Relaxed structures: P21/c NdSe2(10-2) on R-3m RbSmSe2(10-14)

1 cell of NdSe2(10-2) on 2 of RbSmSe2(10-14), with [010] along [1-210]; the film is strained by +2.5% and −1.4% in the plane and −0.4% along its normal. The learned potential PET-MAD placed the film on the substrate, for up to three pairs of terminations. DFT then relaxed up to 6 Å on each side of the interface, with the rest of the substrate held and the rest of the film rigid, and the same atoms of each slab alone.

The interface (24 Nd, 12 Rb, 72 Se and 12 Sm atoms), relaxed in r2SCAN+rVV10:
120
Lattice="4.289 0 0 0 18.6629 0 0 0 53.76" pbc="T T F"
Se 0.001 2.338 6.882
Rb 2.149 8.867 6.908
Se 0.001 11.67 6.882
Rb 2.149 18.198 6.908
Se 4.288 6.13 7.326
Se 4.288 15.461 7.326
Sm 2.143 4.131 7.35
Sm 2.143 13.463 7.35
Se 2.143 4.208 10.096
Se 2.143 13.539 10.096
Rb 4.288 1.467 10.169
Sm 4.287 6.205 10.195
Rb 4.288 10.798 10.169
Sm 4.287 15.536 10.195
Se 2.142 8.131 10.407
Se 2.142 17.462 10.407
Se 0 6.077 13.089
Se 0 15.408 13.089
Rb 2.144 3.417 13.294
Sm 2.144 8.083 13.294
Rb 2.144 12.749 13.294
Sm 2.144 17.415 13.294
Se 0 0.758 13.498
Se 0 10.089 13.498
Se 2.144 8.048 16.238
Se 2.144 17.38 16.238
Sm 0 0.723 16.442
Rb 0 5.389 16.442
Sm 0 10.055 16.442
Rb 0 14.72 16.442
Se 2.144 2.729 16.647
Se 2.144 12.061 16.647
Se 0.003 0.695 19.359
Se 4.279 10.027 19.358
Sm 2.152 2.716 19.587
Rb 2.139 7.386 19.619
Sm 2.13 12.047 19.587
Rb 2.142 16.718 19.618
Se 0.004 4.754 19.875
Se 4.277 14.085 19.876
Se 2.166 2.504 22.415
Se 2.109 11.832 22.415
Rb 4.18 9.162 22.663
Rb 0.112 18.499 22.671
Sm 0.029 4.436 22.836
Sm 4.248 13.764 22.836
Se 2.166 6.343 23.846
Se 2.103 15.668 23.854
Se 4.169 3.517 25.476
Se 0.073 12.845 25.477
Se 3.8 0.011 25.763
Se 0.429 9.342 25.766
Nd 4.092 6.308 26.45
Nd 0.138 15.638 26.447
Nd 1.966 2.062 26.829
Nd 2.272 11.391 26.827
Se 1.839 8.36 27.49
Se 2.393 17.691 27.488
Se 2.057 4.796 28.078
Se 2.179 14.127 28.076
Se 4.283 1.834 29.042
Se 4.242 11.165 29.042
Se 3.932 7.506 29.5
Se 0.303 16.837 29.501
Nd 0.109 4.548 30.323
Nd 4.123 13.88 30.322
Nd 2.242 0.277 30.485
Nd 1.995 9.609 30.484
Se 2.42 6.612 31.268
Se 1.813 15.941 31.27
Se 2.159 2.979 31.843
Se 2.072 12.311 31.843
Se 0.018 9.292 32.722
Se 4.219 18.622 32.722
Se 0.269 5.663 33.291
Se 3.969 14.995 33.293
Nd 4.136 2.663 34.08
Nd 0.093 11.996 34.08
Nd 2.242 7.776 34.238
Nd 1.995 17.108 34.237
Se 1.813 4.777 35.023
Se 2.42 14.112 35.021
Se 2.072 1.148 35.596
Se 2.159 10.479 35.596
Se 4.219 7.459 36.475
Se 0.018 16.791 36.475
Se 3.969 3.831 37.046
Se 0.269 13.162 37.045
Nd 0.093 0.832 37.834
Nd 4.136 10.163 37.833
Nd 1.995 5.945 37.99
Nd 2.242 15.276 37.991
Se 2.42 2.948 38.774
Se 1.813 12.277 38.776
Se 2.072 8.648 39.349
Se 2.159 17.979 39.349
Se 0.018 5.628 40.228
Se 4.219 14.959 40.228
Se 0.269 1.999 40.798
Se 3.969 11.331 40.799
Nd 0.093 8.332 41.587
Nd 4.136 17.662 41.587
Nd 2.242 4.112 41.744
Nd 1.995 13.444 41.743
Se 1.783 1.104 42.555
Se 2.451 10.435 42.556
Se 2.151 6.819 43.188
Se 2.083 16.151 43.189
Se 4.189 3.815 43.972
Se 0.048 13.147 43.972
Se 4.046 0.205 44.773
Se 0.187 9.535 44.777
Nd 1.993 2.33 45.478
Nd 4.101 6.423 45.548
Nd 2.241 11.664 45.476
Nd 0.133 15.756 45.548
Se 1.438 8.815 46.688
Se 2.801 18.147 46.688
Se 1.988 4.875 46.883
Se 2.244 14.21 46.884

The strained slab of P21/c NdSe2(10-2) alone (24 Nd and 48 Se atoms), relaxed in r2SCAN+rVV10:
72
Lattice="4.289 0 0 0 18.6629 0 0 0 35.84" pbc="T T F"
Se 4.179 3.756 7.215
Se 0.025 13.087 7.215
Se 0.611 9.128 7.362
Se 3.595 18.461 7.364
Nd 1.998 2.214 8.507
Nd 2.205 11.546 8.507
Nd 4.171 6.299 8.636
Nd 0.035 15.63 8.636
Se 1.916 8.404 9.252
Se 2.291 17.736 9.253
Se 2.067 4.78 10.063
Se 2.138 14.112 10.063
Se 4.284 1.835 10.838
Se 4.211 11.166 10.838
Se 3.949 7.548 11.44
Se 0.256 16.879 11.441
Nd 0.073 4.529 12.249
Nd 4.131 13.86 12.249
Nd 2.227 0.307 12.375
Nd 1.981 9.639 12.374
Se 2.405 6.642 13.158
Se 1.799 15.971 13.16
Se 2.145 3.01 13.733
Se 2.058 12.341 13.733
Se 0.003 9.322 14.612
Se 4.205 18.652 14.611
Se 0.255 5.693 15.181
Se 3.954 15.025 15.183
Nd 4.122 2.693 15.97
Nd 0.079 12.026 15.97
Nd 2.227 7.806 16.128
Nd 1.981 17.138 16.127
Se 1.799 4.807 16.913
Se 2.405 14.142 16.911
Se 2.058 1.178 17.486
Se 2.145 10.509 17.486
Se 4.205 7.489 18.364
Se 0.003 16.821 18.365
Se 3.954 3.861 18.936
Se 0.255 13.192 18.934
Nd 0.079 0.862 19.723
Nd 4.122 10.193 19.723
Nd 1.981 5.975 19.88
Nd 2.227 15.306 19.881
Se 2.405 2.978 20.664
Se 1.799 12.307 20.666
Se 2.058 8.678 21.239
Se 2.145 18.009 21.239
Se 0.003 5.658 22.118
Se 4.205 14.989 22.118
Se 0.255 2.029 22.688
Se 3.954 11.361 22.689
Nd 0.079 8.362 23.476
Nd 4.122 17.692 23.476
Nd 2.227 4.142 23.634
Nd 1.981 13.474 23.633
Se 1.769 1.134 24.445
Se 2.436 10.466 24.446
Se 2.136 6.849 25.078
Se 2.069 16.181 25.078
Se 4.174 3.845 25.862
Se 0.034 13.177 25.862
Se 4.032 0.235 26.663
Se 0.172 9.565 26.667
Nd 1.978 2.36 27.367
Nd 4.087 6.453 27.438
Nd 2.227 11.694 27.366
Nd 0.118 15.786 27.438
Se 1.424 8.845 28.578
Se 2.787 18.177 28.578
Se 1.974 4.905 28.773
Se 2.23 14.24 28.774
